Relaxed structures: amorphous Ga20Te80

A learned potential made each cell by melting and quenching, and DFT then relaxed it at 0 K.

A cell of the glass, with its volume free (Ga20Te80), relaxed in r2SCAN+rVV10:
100
Lattice="15.1474 0 0 0 15.1474 0 0 0 15.1474" pbc="T T T"
Te 8.591 8.749 0.05
Te 14.2 6.829 0.092
Te 3.254 7.828 0.052
Ga 1.2 14.155 0.201
Ga 10.992 9.645 0.733
Te 8.562 2.305 0.764
Te 10.858 0.69 0.859
Ga 13.019 4.475 1.019
Te 2.332 11.855 0.989
Ga 5.345 6.703 1.238
Te 10.687 5.602 1.405
Te 4.467 13.639 1.401
Ga 1.374 6.743 1.527
Te 8.42 12.667 1.839
Te 11.139 12.018 1.861
Te 1.596 4.204 1.987
Te 14.167 10.678 2.049
Te 12.293 7.805 2.185
Te 6.486 8.863 2.176
Te 0.821 0.531 2.318
Te 6.816 0.938 2.727
Te 4.849 4.792 3.063
Te 14.159 4.195 3.342
Ga 2.954 14.595 3.381
Te 1.497 8.408 3.643
Te 7.52 5.161 3.741
Te 4.243 8.824 4.235
Ga 14.646 12.33 4.165
Te 13.394 14.61 4.345
Ga 7.528 2.7 4.574
Te 2.109 12.35 4.569
Te 10.573 10.141 4.845
Te 5.087 14.931 4.973
Ga 4.112 6.312 5.12
Te 7.883 10.614 5.094
Te 11.503 4.33 5.158
Te 9.88 1.923 5.399
Te 0.412 2.5 5.725
Te 13.114 7.004 5.769
Te 1.637 6.307 5.854
Te 5.401 2.378 6.21
Te 13.848 10.821 6.285
Te 11.556 14.124 6.416
Ga 11.069 8.35 6.718
Te 8.594 7.277 6.841
Ga 13.409 3.565 6.891
Te 7.828 12.63 6.975
Te 5.37 5.346 7.235
Ga 1.935 12.595 7.224
Te 1.107 10.096 7.475
Ga 13.26 12.884 7.929
Te 1.858 2.283 8.059
Te 2.724 4.946 8.226
Te 9.565 5.018 8.158
Te 13.94 5.774 8.209
Te 5.296 9.243 8.249
Te 4.358 13.055 8.156
Te 0.276 14.381 8.232
Te 7.647 1.166 8.395
Te 12.388 1.968 8.695
Te 9.335 11.027 8.784
Ga 7.788 8.879 8.952
Te 11.77 8.908 9.181
Te 9.529 14.561 9.803
Te 5.357 0.58 9.88
Ga 10.505 6.724 9.916
Te 2.182 8.26 10.056
Te 12.767 12.133 10.365
Te 13.765 3.424 10.547
Ga 4.222 10.07 10.478
Te 3.231 12.448 10.616
Te 6.91 4.886 10.781
Te 4.794 3.051 11.076
Te 4.328 6.587 11.177
Te 8.463 7.707 11.219
Te 14.752 14.015 11.19
Te 9.048 2.958 11.287
Te 11.112 0.692 11.727
Te 12.181 5.619 11.704
Te 15.115 8.618 11.665
Te 7.253 13.343 11.79
Te 1.601 1.246 11.932
Te 5.478 9.211 12.589
Te 0.603 5.486 12.917
Te 9.672 12.159 12.851
Te 10.182 4.485 13.276
Ga 3.163 5.9 13.427
Te 12.139 9.895 13.522
Te 1.313 10.421 13.482
Te 5.682 11.784 13.738
Te 7.358 0.403 13.835
Ga 9.833 14.752 13.781
Te 3.201 15.109 13.904
Te 13.97 13.826 14.14
Te 0.998 2.918 14.215
Te 4.38 3.75 14.381
Ga 14.178 11.224 14.531
Te 6.653 5.302 14.567
Te 13.272 2.225 14.806
Ga 8.047 11.3 14.829

A cell of the glass, with its volume free (Ga20Te80), relaxed in r2SCAN+rVV10:
100
Lattice="15.0611 0 0 0 15.0611 0 0 0 15.0611" pbc="T T T"
Te 9.926 0.833 0.223
Te 5.641 5.913 0.283
Te 2.412 3.487 0.38
Te 1.43 7.486 0.655
Te 4.787 10.215 0.738
Te 0.618 10.54 0.907
Te 8.954 9.398 1.025
Te 0.535 13.394 1.228
Te 12.952 8.622 1.347
Te 6.933 13.093 1.284
Te 11.844 6.062 1.618
Te 4.101 1.475 1.683
Ga 9.219 14.058 2.012
Te 6.72 2.396 2.132
Te 10.002 3.079 2.442
Ga 6.712 9.476 2.447
Ga 2.767 10.738 2.442
Ga 9.897 7.466 2.54
Te 11.248 12.408 2.513
Te 14.295 2.587 2.849
Te 7.877 5.846 2.961
Te 13.059 0.055 3.088
Te 2.537 13.289 3.099
Ga 1.756 7.126 3.21
Te 2.946 4.802 3.718
Te 5.696 7.471 3.806
Ga 13.18 8.903 3.955
Ga 10.942 1.287 4.162
Te 7.259 11.384 4.235
Te 14.503 6.593 4.365
Te 8.823 14.901 4.433
Te 3.029 9.08 4.455
Ga 9.927 11.212 4.468
Te 14.338 11.082 4.681
Te 10.64 8.637 4.84
Te 1.108 2.227 4.859
Te 9.3 4.401 4.947
Te 5.412 0.217 5.286
Te 14.98 14.836 5.736
Te 6.287 2.766 6.314
Te 3.235 5.678 6.335
Te 12.086 4.824 6.351
Te 11.185 2.242 6.617
Te 6.59 9.767 6.581
Ga 0.696 6.445 6.674
Te 2.785 11.862 6.776
Ga 0.305 10.768 7.045
Te 10.417 11.959 7.007
Te 2.235 14.516 7.392
Te 6.179 13.742 7.521
Te 7.635 5.389 7.592
Te 14.53 4.44 7.885
Te 8.847 14.403 7.996
Ga 8.512 10.547 8.192
Te 2.291 2.966 8.271
Te 0.517 8.459 8.375
Te 12.445 8.35 8.735
Te 5.036 2.461 8.767
Te 5.025 8.6 8.893
Te 14.18 12.254 8.916
Te 5.376 5.773 9.29
Te 9.442 8.299 9.301
Ga 8.663 4.21 9.727
Te 11.957 14.622 9.684
Te 8.059 1.58 9.985
Te 11.268 4.201 10.004
Te 7.409 12.075 10.044
Te 2.626 11.33 10.075
Te 14.239 1.126 10.27
Ga 13.122 10.414 10.426
Te 2.901 14.055 10.383
Ga 12.529 6.495 10.702
Te 1.996 2.274 11.023
Te 14.789 5.249 11.007
Te 5.951 9.954 11.285
Te 10.824 11.484 11.361
Te 10.161 0.652 11.657
Te 3.2 5.391 11.728
Te 7.383 5.382 11.69
Ga 9.838 9.042 11.815
Te 0.096 14.059 12.041
Ga 10.982 3.187 12.423
Te 3.386 8.088 12.379
Te 14.332 9.344 12.489
Te 1.553 11.107 12.67
Te 11.663 7.536 12.909
Te 5.704 2.113 12.966
Te 7.7 8.92 13.34
Te 4.489 13.185 13.341
Te 7.221 13.4 13.597
Te 12.773 14.349 13.732
Ga 4.418 4.303 13.791
Te 9.076 4.473 13.818
Te 14.552 5.033 13.829
Te 1.432 1.156 13.909
Te 11.572 11.874 14.024
Te 12.941 2.78 14.114
Ga 4.004 0.517 14.222
Ga 7.712 2.301 14.756
Ga 3.933 7.805 14.962

A cell of the glass, with its volume free (Ga20Te80), relaxed in r2SCAN+rVV10:
100
Lattice="15.186 0 0 0 15.186 0 0 0 15.186" pbc="T T T"
Te 5.962 10.434 0.049
Te 1.679 1.64 0.435
Te 4.282 0.516 0.874
Te 4.596 6.923 0.941
Ga 0.367 10.726 0.906
Ga 8.562 0.553 1.338
Te 7.307 5.672 1.252
Te 11.065 14.775 1.295
Ga 13.268 3.364 1.499
Te 15.026 8.179 1.456
Te 11.434 5.253 1.697
Ga 12.078 10.897 1.776
Te 2.783 11.233 1.891
Te 14.039 12.525 2.029
Te 6.701 14.05 2.056
Te 8.787 9.195 2.445
Te 9.78 11.803 2.516
Te 0.181 4.514 2.76
Ga 2.064 2.689 2.869
Te 8.46 2.679 2.931
Te 4.724 2.922 2.962
Te 12.572 8.578 3.015
Te 12.003 1.563 3.102
Te 1.371 0.146 3.265
Te 3.346 6.827 3.414
Te 5.614 10.504 3.737
Ga 14.152 0.627 4.298
Te 1.517 10.47 4.289
Te 11.581 4.992 4.532
Ga 5.047 5.164 4.521
Te 7.486 5.966 4.981
Ga 14.103 4.618 5.116
Te 13.324 13.444 5.2
Ga 5.361 1.706 5.283
Te 8.046 1.71 5.543
Te 13.169 9.75 5.488
Te 7.722 10.099 5.508
Ga 3.863 10.344 5.616
Te 4.775 14.342 5.687
Ga 0.59 12.397 5.851
Te 8.207 14.068 5.963
Te 1.954 14.628 6.122
Te 14.255 2.277 6.34
Te 2.096 2.831 6.535
Ga 6.549 7.937 6.509
Te 0.179 6.368 6.633
Te 3.853 7.868 6.636
Te 4.752 3.809 6.805
Te 12.497 7.678 7.17
Te 4.341 11.625 7.849
Te 9.975 8.882 7.889
Te 11.557 1.242 8.044
Te 13.21 14.141 7.99
Te 9.421 5.079 8.096
Te 11.047 11.438 8.083
Te 0.103 11.267 8.15
Ga 1.211 4.561 8.275
Ga 7.974 14.482 8.623
Te 5.633 0.604 8.762
Ga 4.339 9.239 8.892
Te 6.799 8.222 9.172
Te 11.838 4.648 9.472
Te 8.074 11.837 9.514
Te 7.121 5.241 9.639
Te 3.284 5.513 9.767
Te 1.735 12.924 9.789
Te 9.83 0.424 10.031
Te 14.939 3.687 10.307
Te 12.503 7.183 10.536
Te 12.134 11.14 10.615
Te 6.515 2.441 10.734
Te 0.216 8.107 10.744
Te 14.824 14.425 10.905
Te 2.97 9.365 11.156
Ga 4.111 3.439 11.295
Ga 1.09 5.713 11.287
Te 5.821 11.762 11.259
Te 2.157 1.714 11.471
Ga 9.739 11.283 11.584
Te 3.967 14.756 11.781
Te 8.791 8.82 12.239
Te 4.842 7.618 12.366
Ga 6.374 9.724 12.817
Te 7.492 14.208 12.958
Te 12.895 6.329 13.191
Te 14.953 11.11 13.503
Te 14.695 13.863 13.598
Te 10.637 4.916 13.661
Te 7.102 5.421 13.686
Te 9.743 12.6 13.839
Te 4.478 4.276 13.85
Te 1.499 5.228 13.887
Te 11.175 2.093 13.952
Te 7.891 1.525 14.193
Te 13.899 2.442 14.35
Te 12.005 10.168 14.371
Te 3.514 13.596 14.357
Te 2.063 7.805 14.622
Ga 6.144 12.967 14.903
Te 9.754 8.475 15.043

A cell of the glass, with its volume free (Ga20Te80), relaxed in r2SCAN+rVV10:
100
Lattice="15.2173 0 0 0 15.2173 0 0 0 15.2173" pbc="T T T"
Te 13.285 14.486 0.081
Te 5.475 0.599 0.293
Ga 10.826 8.012 0.251
Te 5.081 7.061 0.432
Te 2.466 12.852 0.359
Te 7.72 4.019 0.684
Te 7.064 9.754 0.894
Te 1.052 9.062 0.951
Te 9.025 0.171 1.641
Te 9.814 9.94 1.879
Te 3.224 10.603 1.934
Te 14.226 12.655 1.918
Te 10.62 6.043 2.028
Te 0.907 1.164 2.09
Te 14.332 4.822 2.101
Te 6.205 12.249 2.083
Te 4.331 3.729 2.404
Te 3.21 6.238 2.372
Ga 2.516 14.293 2.578
Ga 8.514 2.532 2.695
Te 13.175 9.332 2.832
Te 5.061 14.986 2.96
Ga 12.858 6.763 3.231
Ga 9.374 7.828 3.568
Ga 2.253 2.748 3.797
Te 10.322 14.108 3.798
Ga 13.024 13.762 3.911
Te 10.68 3.139 4.092
Te 6.904 7.146 4.112
Te 0.815 4.906 4.276
Te 14.259 0.876 4.462
Te 6.528 2.743 4.481
Te 1.773 12.837 4.597
Te 2.928 9.221 4.873
Ga 12.79 9.767 5.372
Ga 10.347 0.987 5.494
Ga 7.289 5.038 5.654
Te 12.639 6.115 5.795
Te 8.791 10.811 5.847
Ga 1.076 15.041 5.817
Te 10.486 8.403 5.947
Te 4.644 13.379 5.871
Te 2.894 1.649 6.056
Te 12.643 12.282 6.073
Te 7.481 13.824 6.309
Ga 4.349 10.796 6.368
Te 4.145 7.158 6.5
Te 7.993 1.452 6.83
Te 9.591 4.43 6.813
Te 14.311 8.194 6.799
Te 6.586 9.273 7.07
Te 12.252 0.76 7.23
Te 0.303 11.04 7.603
Te 5.811 4.88 7.843
Te 0.257 13.996 8.15
Te 1.651 4.635 8.472
Te 2.416 7.259 8.693
Te 2.906 10.745 8.68
Te 9.224 12.124 8.675
Ga 10.984 14.265 8.724
Te 8.301 5.759 9.083
Te 4.648 14.775 9.196
Te 11.457 10.538 9.387
Ga 2.554 13.324 9.402
Te 0.199 1.389 9.523
Te 9.015 0.703 9.59
Te 12.43 4.052 9.618
Te 6.105 10.418 9.715
Te 11.201 6.49 10.083
Te 12.734 12.836 10.334
Ga 10.6 2.515 10.675
Te 2.486 3.563 10.928
Te 5.254 3.009 11.03
Te 14.934 7.105 11.117
Te 5.865 8.3 11.513
Te 8.68 13.059 11.496
Te 4.081 0.528 11.816
Te 0.585 9.658 11.839
Te 14.962 15.193 11.874
Te 8.678 3.833 11.993
Te 1.916 13.335 11.968
Ga 11.075 13.771 12.265
Te 2.661 6.161 12.358
Te 11.819 1.049 12.505
Ga 10.455 5.78 12.512
Te 9.312 10.437 12.61
Te 5.213 12.074 12.829
Ga 6.839 10.125 13.329
Ga 13.861 6.6 13.507
Te 5.022 5.152 13.632
Te 0.22 2.941 13.669
Te 2.508 9.101 13.745
Te 8.944 7.492 13.752
Te 12.284 4.615 13.922
Te 12.989 8.882 14.33
Te 9.382 2.349 14.363
Te 11.271 12.651 14.569
Te 2.677 1.772 14.697
Te 0.861 5.457 14.771
Ga 5.092 13.247 15.109

A cell of the glass, with its volume free (Ga20Te80), relaxed in r2SCAN+rVV10:
100
Lattice="15.1096 0 0 0 15.1096 0 0 0 15.1096" pbc="T T T"
Te 3.88 8.386 0.091
Te 5.957 11.637 0.121
Te 7.512 0.423 0.262
Te 10.856 1.615 0.344
Te 12.998 3.375 0.264
Te 0.191 1.637 0.406
Te 14.054 14.269 0.413
Te 9.87 7.81 0.499
Te 3.399 0.024 0.715
Te 11.376 12.036 0.74
Te 1.813 6.516 0.799
Te 5.165 4.033 0.878
Te 1.129 11.545 1.323
Ga 10.102 10.091 1.871
Te 10.625 5.587 2.038
Te 7.053 7.674 2.274
Te 3.13 9.786 2.454
Ga 6.702 14.74 2.591
Te 3.421 2.637 2.786
Te 13.52 8.657 2.78
Te 7.7 10.617 2.806
Te 15.073 4.87 3.042
Te 8.875 13.35 3.222
Te 4.451 13.674 3.347
Te 7.568 3.839 3.442
Ga 12.883 6.15 3.351
Te 12.423 2.655 3.527
Te 13.339 12.535 3.724
Te 1.255 0.896 4.173
Te 5.815 1.768 4.197
Te 11.409 9.776 4.215
Te 5.292 8.159 4.371
Te 10.443 1.11 4.611
Te 9.6 7.438 4.696
Te 4.026 5.776 4.793
Te 0.407 8.045 5.217
Te 0.647 12.112 5.153
Ga 14.282 2.035 5.296
Ga 11.852 14.097 5.28
Te 5.862 12.59 5.67
Te 11.982 5.906 5.923
Te 8.209 4.739 5.974
Te 9.595 13.031 6.128
Te 14.675 4.286 6.634
Te 8.516 9.251 6.584
Te 3.729 10.952 6.625
Te 2.667 0.574 6.733
Ga 5.741 5.34 6.706
Ga 13.5 7.859 6.937
Ga 0.693 14.059 7.022
Te 13.43 0.112 7.052
Te 7.439 1.21 7.44
Ga 0.009 10.798 7.457
Te 12.6 10.228 7.614
Te 1.688 8.772 7.663
Ga 6.322 14.028 7.91
Te 4.859 3.367 8.235
Te 5.457 7.486 8.259
Te 10.981 2.822 8.4
Te 9.664 8.017 8.788
Ga 3.264 12.151 8.938
Te 13.939 3.048 9.124
Te 3.264 5.533 9.114
Te 10.207 13.407 9.059
Ga 9.365 0.853 9.183
Te 0.667 12.615 9.241
Te 14.436 6.924 9.282
Te 4.152 14.572 9.253
Te 7.667 12.338 9.443
Te 7.722 4.627 9.935
Te 1.614 3.231 10.017
Ga 7.438 7.289 10.025
Ga 10.348 4.575 10.245
Te 14.024 9.594 10.671
Te 12.069 6.45 10.836
Te 2.982 8.582 10.972
Te 4.449 10.937 10.974
Te 12.842 1.039 11.614
Te 8.613 0.951 11.757
Te 13.101 12.113 12.015
Te 1.512 14.999 11.988
Ga 7.097 3.187 12.108
Te 4.717 2.175 12.27
Te 0.394 4.323 12.313
Te 7.028 8.334 12.4
Te 9.502 10.422 12.409
Te 4.669 6.853 12.478
Ga 15.021 1.761 12.847
Ga 10.789 1.98 12.881
Te 10.492 4.669 13.014
Te 0.202 8.603 12.988
Ga 15.09 13.328 13.264
Te 4.117 13.274 13.714
Ga 11.816 10.564 13.759
Te 1.843 11.341 13.81
Te 8.135 12.489 13.79
Te 7.935 4.478 14.21
Te 2.646 4.352 14.348
Te 12.866 8.19 14.319
Ga 5.269 1.648 14.771

A cell of the glass, with its volume free (Ga20Te80), relaxed in r2SCAN+rVV10:
100
Lattice="15.2617 0 0 0 15.2617 0 0 0 15.2617" pbc="T T T"
Ga 2.449 13.665 0.056
Te 5.919 4.951 0.333
Te 0.754 0.493 0.416
Te 6.239 12.555 0.553
Te 1.844 3.044 0.881
Te 9.843 6.541 0.867
Te 14.202 3.948 0.985
Te 13.707 8.333 0.959
Ga 7.091 14.961 1.474
Te 2.306 6.239 1.605
Te 14.138 12.538 1.576
Te 6.166 8.542 1.691
Te 11.444 4.367 1.905
Te 2.243 10.166 1.85
Ga 14.962 6.218 2.003
Te 11.354 0.135 2.39
Ga 11.486 8.118 2.391
Te 3.389 13.005 2.44
Ga 14.868 10.227 2.521
Te 10.401 10.425 2.716
Te 4.908 0.375 2.792
Ga 7.912 6.937 2.769
Te 9.075 13.935 2.926
Te 6.178 4.804 3.199
Te 8.126 2.847 3.565
Te 3.559 9.171 4.221
Te 11.811 6.21 4.288
Te 2.699 6.494 4.346
Te 6.032 11.751 4.333
Te 1.381 0.338 4.425
Te 11.369 1.955 4.455
Te 0.572 2.977 4.616
Te 14.674 6.36 4.643
Te 14.411 9.86 5.039
Ga 5.632 14.266 4.957
Ga 9.918 10.481 5.227
Te 13.832 12.585 5.342
Te 8.292 6.862 5.363
Te 4.513 2.69 5.594
Ga 7.153 2.165 5.917
Te 10.546 8.168 6.311
Te 7.672 11.044 6.446
Te 3.413 15.23 6.376
Te 11.307 12.458 6.519
Te 7.527 14.979 6.523
Te 12.551 0.593 6.594
Ga 14.575 2.329 6.767
Te 2.205 12.374 6.937
Te 4.823 8.541 7.212
Te 12.313 3.567 7.632
Te 3.933 4.258 7.785
Te 8.371 3.569 7.855
Te 4.61 12.575 8.43
Te 14.211 10.122 8.522
Te 0.959 1.397 8.558
Ga 6.272 4.823 8.82
Te 6.83 7.466 8.926
Te 2.629 8.734 8.89
Ga 11.9 11.318 8.921
Ga 0.392 12.366 8.878
Te 11.74 6.111 9.044
Te 0.471 5.399 9.251
Te 9.645 10.142 9.449
Te 14.272 14.545 9.561
Te 9.476 14.812 9.62
Ga 8.301 1.991 10.052
Ga 3.743 10.783 10.123
Ga 15.19 3.114 10.255
Te 12.559 2.354 10.44
Te 7.032 13.695 10.39
Te 5.914 1.203 10.746
Ga 13.947 6.612 10.661
Te 3.759 6.185 10.774
Te 12.739 12.546 11.132
Ga 11.324 4.617 11.204
Te 15.084 8.96 11.224
Te 1.603 11.941 11.246
Te 10.853 8.332 11.257
Te 5.917 4.199 11.377
Ga 5.763 7.899 11.401
Te 2.571 14.553 11.476
Ga 10.567 13.804 11.84
Te 9.151 3.445 12.043
Te 5.274 10.289 12.126
Te 8.906 11.749 12.375
Te 1.072 2.913 12.58
Te 15.226 0.24 12.783
Te 12.715 5.996 12.911
Te 7.399 6.754 13.084
Te 2.533 5.566 13.249
Te 12.692 1.786 13.361
Te 10.989 10.141 13.443
Te 1.115 7.873 13.628
Te 4.466 13.867 13.658
Te 10.783 15.09 14.087
Te 0.549 11.908 14.719
Te 7.694 1.254 14.758
Te 7.924 8.901 14.813
Te 5.165 2.431 14.893
Te 9 12.608 15.15
